Relaxed surfaces of HfY13Ge7Se7 (R3)

Miller indices refer to the conventional cell with roughly a = 10.8 Å, c = 20.2 Å. A slab's termination, or an adsorbate's site, needn't be the most stable one. Unless it was free, the lattice is the bulk crystal's, which may come from another functional.

A (3-1-24) slab with OH added as an adsorbate (21 Ge, 1 H, 3 Hf, 1 O, 21 Se and 39 Y atoms), relaxed in RPBE with the first 56 atoms held:
86
Lattice="9.3159 0 0 -3.6244 26.0078 0 0 0 21.4262" pbc="T T F"
Ge 3.879 1.919 6.349
Ge 0.193 9.377 6.337
Ge -1.675 13.103 6.335
Ge 2.095 24.204 6.342
Se 7.578 3.752 6.432
Ge 2.029 5.639 6.372
Se 5.714 7.484 6.437
Se 3.868 11.206 6.439
Se 2.059 15.051 6.444
Ge 5.712 16.836 6.358
Se 0.271 18.598 6.436
Ge 3.936 20.397 6.357
Se -1.693 22.333 6.432
Se 0.112 0.034 6.63
Y 6.571 0.936 6.581
Y 1.14 2.867 6.616
Y 4.717 4.661 6.578
Y -0.706 6.604 6.599
Y 2.873 8.379 6.621
Y 6.757 10.324 6.597
Y 1.021 12.121 6.564
Y 4.882 14.043 6.617
Y -0.855 15.831 6.567
Y -2.659 19.522 6.591
Y 1.208 21.435 6.608
Y 4.763 23.2 6.592
Y -0.649 25.177 6.618
Hf 3.186 17.793 6.759
Y 0.097 9.305 9.342
Ge 3.009 17.728 9.344
Se 6.751 0.959 9.414
Y 3.824 1.887 9.361
Ge 1.065 2.768 9.436
Se 4.796 4.702 9.431
Y 1.924 5.579 9.376
Ge -0.791 6.559 9.414
Ge 6.7 10.274 9.416
Se 1.111 12.131 9.416
Y -1.757 13.031 9.368
Ge 4.835 13.989 9.437
Se -0.748 15.863 9.419
Y 5.72 16.737 9.4
Se -2.588 19.571 9.426
Y 3.866 20.495 9.38
Ge 1.139 21.442 9.422
Se 4.901 23.386 9.424
Y 1.991 24.194 9.359
Ge -0.778 25.179 9.446
Y 7.659 3.801 9.482
Y 5.804 7.536 9.478
Se 2.952 8.414 9.528
Y 3.973 11.225 9.479
Y 2.121 14.957 9.465
Y 0.274 18.686 9.462
Y -1.594 22.396 9.49
Hf 0.332 0.165 9.585
Y 6.746 1.057 12.244
Y 1.011 2.857 12.246
Y -0.849 6.557 12.237
Y 6.669 10.252 12.231
Y 4.763 13.932 12.247
Y 2.93 17.675 12.196
Y 1.081 21.395 12.238
Y 4.978 23.331 12.247
Ge 0.13 0.077 12.341
Y 4.885 4.765 12.286
Se 0.241 9.358 12.343
Y 1.204 12.163 12.268
Y -0.648 15.9 12.271
Y -2.492 19.614 12.279
Y -0.755 25.11 12.256
Se 3.89 1.942 12.43
Se 2.055 5.684 12.354
Se -1.651 13.071 12.419
Se 5.802 16.793 12.423
Se 3.962 20.515 12.4
Se 2.122 24.246 12.411
Ge 7.579 3.782 12.503
Ge 5.713 7.519 12.499
Ge 3.902 11.152 12.498
Ge 2.035 14.912 12.475
Ge 0.2 18.63 12.48
Ge -1.665 22.358 12.517
Hf 3.172 8.525 12.598
O 2.847 8.361 14.509
H 3.395 8.676 15.239

A (3-1-24) slab with OH added as an adsorbate (21 Ge, 1 H, 3 Hf, 1 O, 21 Se and 39 Y atoms), relaxed in RPBE with the first 56 atoms held:
86
Lattice="9.3159 0 0 -3.6244 26.0078 0 0 0 21.4262" pbc="T T F"
Ge 7.569 3.789 6.406
Ge 5.639 7.537 6.407
Ge 3.871 11.082 6.409
Ge 2.028 14.897 6.44
Ge 0.197 18.624 6.446
Ge -1.665 22.356 6.405
Se 3.885 1.948 6.494
Se 2.065 5.764 6.523
Se 0.3 9.32 6.528
Se -1.663 13.055 6.499
Se 5.796 16.782 6.504
Se 3.961 20.511 6.525
Se 2.121 24.247 6.517
Ge 0.13 0.083 6.579
Y 4.867 4.76 6.649
Y -2.497 19.612 6.649
Y 6.743 1.057 6.683
Y 1.001 2.859 6.683
Y -0.865 6.548 6.697
Y 6.653 10.242 6.709
Y 1.19 12.153 6.663
Y 4.75 13.924 6.681
Y -0.655 15.896 6.656
Y 2.925 17.667 6.731
Y 1.079 21.39 6.688
Y 4.978 23.334 6.68
Y -0.76 25.108 6.67
Hf 3.174 8.524 6.775
Hf 0.332 0.165 9.342
Y 7.659 3.801 9.444
Y 5.804 7.536 9.449
Se 2.952 8.414 9.398
Y 3.973 11.225 9.447
Y -1.594 22.396 9.436
Se 6.751 0.959 9.512
Ge 1.065 2.768 9.49
Se 4.796 4.702 9.495
Y 1.924 5.579 9.55
Ge -0.791 6.559 9.512
Ge 6.7 10.274 9.51
Se 1.111 12.131 9.51
Ge 4.835 13.989 9.489
Y 2.121 14.957 9.461
Se -0.748 15.863 9.508
Y 5.72 16.737 9.526
Y 0.274 18.686 9.464
Se -2.588 19.571 9.5
Y 3.866 20.495 9.546
Ge 1.139 21.442 9.505
Se 4.901 23.386 9.502
Ge -0.778 25.179 9.48
Y 3.824 1.887 9.565
Y 0.097 9.305 9.585
Y -1.757 13.031 9.558
Ge 3.009 17.728 9.582
Y 1.991 24.194 9.567
Se 0.118 0.05 12.296
Y 6.571 0.945 12.345
Y 1.14 2.87 12.311
Y 4.717 4.667 12.348
Y -0.712 6.597 12.328
Y 2.872 8.381 12.307
Y 6.754 10.318 12.331
Y 4.885 14.03 12.313
Y -2.636 19.538 12.335
Y 1.202 21.444 12.319
Y 4.777 23.231 12.332
Y -0.647 25.183 12.309
Y 1.022 12.116 12.361
Se 2.033 14.911 12.422
Y -0.821 15.832 12.363
Se 0.161 18.646 12.424
Se 7.579 3.753 12.494
Se 5.713 7.48 12.491
Se 3.872 11.189 12.48
Hf 3.247 17.827 12.46
Ge 3.974 20.482 12.546
Se -1.683 22.358 12.486
Ge 3.881 1.925 12.578
Ge 2.028 5.64 12.552
Ge 0.19 9.362 12.589
Ge -1.676 13.091 12.576
Ge 5.79 16.819 12.551
Ge 2.096 24.216 12.58
O 2.777 17.651 14.37
H 3.353 17.846 15.122

A (3-1-24) slab (21 Ge, 3 Hf, 21 Se and 39 Y atoms), relaxed in RPBE with the first 56 atoms held:
84
Lattice="9.3159 0 0 -3.6244 26.0078 0 0 0 21.4262" pbc="T T F"
Ge 3.879 1.919 6.349
Ge 0.193 9.377 6.337
Ge -1.675 13.103 6.335
Ge 2.095 24.204 6.342
Se 7.578 3.752 6.432
Ge 2.029 5.639 6.372
Se 5.714 7.484 6.437
Se 3.868 11.206 6.439
Se 2.059 15.051 6.444
Ge 5.712 16.836 6.358
Se 0.271 18.598 6.436
Ge 3.936 20.397 6.357
Se -1.693 22.333 6.432
Se 0.112 0.034 6.63
Y 6.571 0.936 6.581
Y 1.14 2.867 6.616
Y 4.717 4.661 6.578
Y -0.706 6.604 6.599
Y 2.873 8.379 6.621
Y 6.757 10.324 6.597
Y 1.021 12.121 6.564
Y 4.882 14.043 6.617
Y -0.855 15.831 6.567
Y -2.659 19.522 6.591
Y 1.208 21.435 6.608
Y 4.763 23.2 6.592
Y -0.649 25.177 6.618
Hf 3.186 17.793 6.759
Y 0.097 9.305 9.342
Ge 3.009 17.728 9.344
Se 6.751 0.959 9.414
Y 3.824 1.887 9.361
Ge 1.065 2.768 9.436
Se 4.796 4.702 9.431
Y 1.924 5.579 9.376
Ge -0.791 6.559 9.414
Ge 6.7 10.274 9.416
Se 1.111 12.131 9.416
Y -1.757 13.031 9.368
Ge 4.835 13.989 9.437
Se -0.748 15.863 9.419
Y 5.72 16.737 9.4
Se -2.588 19.571 9.426
Y 3.866 20.495 9.38
Ge 1.139 21.442 9.422
Se 4.901 23.386 9.424
Y 1.991 24.194 9.359
Ge -0.778 25.179 9.446
Y 7.659 3.801 9.482
Y 5.804 7.536 9.478
Se 2.952 8.414 9.528
Y 3.973 11.225 9.479
Y 2.121 14.957 9.465
Y 0.274 18.686 9.462
Y -1.594 22.396 9.49
Hf 0.332 0.165 9.585
Hf 3.175 8.523 12.15
Y 6.744 1.055 12.242
Y 1.002 2.86 12.244
Y -0.863 6.547 12.23
Y 6.654 10.241 12.217
Y 4.752 13.928 12.244
Y 2.926 17.668 12.194
Y 1.079 21.391 12.239
Y 4.978 23.333 12.247
Ge 0.129 0.083 12.346
Y 4.868 4.758 12.277
Y 1.19 12.151 12.262
Y -0.653 15.895 12.27
Y -2.496 19.611 12.277
Y -0.76 25.108 12.256
Se 3.884 1.948 12.435
Se 2.064 5.767 12.4
Se 0.298 9.32 12.396
Se -1.664 13.055 12.427
Se 5.796 16.782 12.425
Se 3.96 20.512 12.401
Se 2.121 24.247 12.411
Ge 7.569 3.788 12.515
Ge 5.639 7.534 12.516
Ge 3.871 11.082 12.511
Ge 2.028 14.896 12.485
Ge 0.197 18.624 12.48
Ge -1.666 22.356 12.518

A (3-1-24) slab with CO added as an adsorbate (1 C, 21 Ge, 3 Hf, 1 O, 21 Se and 39 Y atoms), relaxed in RPBE with the first 56 atoms held:
86
Lattice="9.3159 0 0 -3.6244 26.0078 0 0 0 21.4262" pbc="T T F"
Ge 3.879 1.919 6.349
Ge 0.193 9.377 6.337
Ge -1.675 13.103 6.335
Ge 2.095 24.204 6.342
Se 7.578 3.752 6.432
Ge 2.029 5.639 6.372
Se 5.714 7.484 6.437
Se 3.868 11.206 6.439
Se 2.059 15.051 6.444
Ge 5.712 16.836 6.358
Se 0.271 18.598 6.436
Ge 3.936 20.397 6.357
Se -1.693 22.333 6.432
Se 0.112 0.034 6.63
Y 6.571 0.936 6.581
Y 1.14 2.867 6.616
Y 4.717 4.661 6.578
Y -0.706 6.604 6.599
Y 2.873 8.379 6.621
Y 6.757 10.324 6.597
Y 1.021 12.121 6.564
Y 4.882 14.043 6.617
Y -0.855 15.831 6.567
Y -2.659 19.522 6.591
Y 1.208 21.435 6.608
Y 4.763 23.2 6.592
Y -0.649 25.177 6.618
Hf 3.186 17.793 6.759
Y 0.097 9.305 9.342
Ge 3.009 17.728 9.344
Se 6.751 0.959 9.414
Y 3.824 1.887 9.361
Ge 1.065 2.768 9.436
Se 4.796 4.702 9.431
Y 1.924 5.579 9.376
Ge -0.791 6.559 9.414
Ge 6.7 10.274 9.416
Se 1.111 12.131 9.416
Y -1.757 13.031 9.368
Ge 4.835 13.989 9.437
Se -0.748 15.863 9.419
Y 5.72 16.737 9.4
Se -2.588 19.571 9.426
Y 3.866 20.495 9.38
Ge 1.139 21.442 9.422
Se 4.901 23.386 9.424
Y 1.991 24.194 9.359
Ge -0.778 25.179 9.446
Y 7.659 3.801 9.482
Y 5.804 7.536 9.478
Se 2.952 8.414 9.528
Y 3.973 11.225 9.479
Y 2.121 14.957 9.465
Y 0.274 18.686 9.462
Y -1.594 22.396 9.49
Hf 0.332 0.165 9.585
Y 6.75 1.055 12.243
Y 1.014 2.861 12.245
Y -0.824 6.544 12.239
Y 6.689 10.253 12.215
Y 2.928 17.678 12.195
Y 1.081 21.396 12.239
Y 4.981 23.334 12.248
Ge 0.134 0.083 12.344
Y 4.881 4.746 12.279
Hf 3.229 8.55 12.253
Y 1.194 12.169 12.264
Y 4.765 13.957 12.25
Y -0.647 15.904 12.27
Y -2.493 19.616 12.278
Y -0.756 25.108 12.256
Se 3.894 1.943 12.432
Se 2.074 5.726 12.39
Se 0.285 9.345 12.378
Se -1.651 13.072 12.422
Se 5.801 16.793 12.428
Se 3.963 20.517 12.4
Se 2.125 24.248 12.409
Ge 7.581 3.785 12.511
Ge 5.696 7.527 12.538
Ge 3.904 11.129 12.536
Ge 2.034 14.91 12.482
Ge 0.2 18.631 12.479
Ge -1.663 22.359 12.518
C 3.424 8.64 14.468
O 3.53 8.69 15.624

A (3-1-24) slab with CO added as an adsorbate (1 C, 21 Ge, 3 Hf, 1 O, 21 Se and 39 Y atoms), relaxed in RPBE with the first 56 atoms held:
86
Lattice="9.3159 0 0 -3.6244 26.0078 0 0 0 21.4262" pbc="T T F"
Ge 7.569 3.789 6.406
Ge 5.639 7.537 6.407
Ge 3.871 11.082 6.409
Ge 2.028 14.897 6.44
Ge 0.197 18.624 6.446
Ge -1.665 22.356 6.405
Se 3.885 1.948 6.494
Se 2.065 5.764 6.523
Se 0.3 9.32 6.528
Se -1.663 13.055 6.499
Se 5.796 16.782 6.504
Se 3.961 20.511 6.525
Se 2.121 24.247 6.517
Ge 0.13 0.083 6.579
Y 4.867 4.76 6.649
Y -2.497 19.612 6.649
Y 6.743 1.057 6.683
Y 1.001 2.859 6.683
Y -0.865 6.548 6.697
Y 6.653 10.242 6.709
Y 1.19 12.153 6.663
Y 4.75 13.924 6.681
Y -0.655 15.896 6.656
Y 2.925 17.667 6.731
Y 1.079 21.39 6.688
Y 4.978 23.334 6.68
Y -0.76 25.108 6.67
Hf 3.174 8.524 6.775
Hf 0.332 0.165 9.342
Y 7.659 3.801 9.444
Y 5.804 7.536 9.449
Se 2.952 8.414 9.398
Y 3.973 11.225 9.447
Y -1.594 22.396 9.436
Se 6.751 0.959 9.512
Ge 1.065 2.768 9.49
Se 4.796 4.702 9.495
Y 1.924 5.579 9.55
Ge -0.791 6.559 9.512
Ge 6.7 10.274 9.51
Se 1.111 12.131 9.51
Ge 4.835 13.989 9.489
Y 2.121 14.957 9.461
Se -0.748 15.863 9.508
Y 5.72 16.737 9.526
Y 0.274 18.686 9.464
Se -2.588 19.571 9.5
Y 3.866 20.495 9.546
Ge 1.139 21.442 9.505
Se 4.901 23.386 9.502
Ge -0.778 25.179 9.48
Y 3.824 1.887 9.565
Y 0.097 9.305 9.585
Y -1.757 13.031 9.558
Ge 3.009 17.728 9.582
Y 1.991 24.194 9.567
Hf 3.221 17.811 12.238
Se 0.115 0.042 12.299
Y 6.571 0.942 12.345
Y 1.14 2.869 12.311
Y 4.717 4.665 12.348
Y -0.708 6.604 12.328
Y 2.873 8.382 12.307
Y 6.757 10.32 12.33
Y 4.88 14.032 12.31
Y -2.628 19.531 12.33
Y 1.206 21.441 12.318
Y 4.773 23.22 12.335
Y -0.646 25.18 12.309
Y 1.025 12.129 12.36
Y -0.832 15.827 12.363
Se 7.58 3.753 12.495
Se 5.716 7.483 12.49
Se 3.872 11.199 12.485
Se 2.054 15.008 12.478
Se 0.247 18.612 12.478
Se -1.685 22.345 12.488
Ge 3.881 1.923 12.577
Ge 2.03 5.641 12.552
Ge 0.195 9.376 12.588
Ge -1.674 13.098 12.586
Ge 5.75 16.827 12.586
Ge 3.956 20.433 12.591
Ge 2.097 24.21 12.582
C 3.467 17.935 14.488
O 3.595 17.998 15.64
